Relaxed crystal structures

Hf2AlN (P63/mmc), relaxed in r2SCAN:
{"group": "P6_3/mmc", "cell": {"a": 3.184, "c": 14.238}, "sites": [["Hf", "4f", "1/3", "2/3", 0.5897], ["Al", "2c", "1/3", "2/3", 0.25], ["N", "2a", 0, 0, 0]]}

Zr2InC (P63/mmc), no spin, relaxed in r2SCAN:
{"group": "P6_3/mmc", "cell": {"a": 3.363, "c": 15.029}, "sites": [["Zr", "4f", "1/3", "2/3", 0.5824], ["In", "2c", "1/3", "2/3", 0.25], ["C", "2a", 0, 0, 0]]}
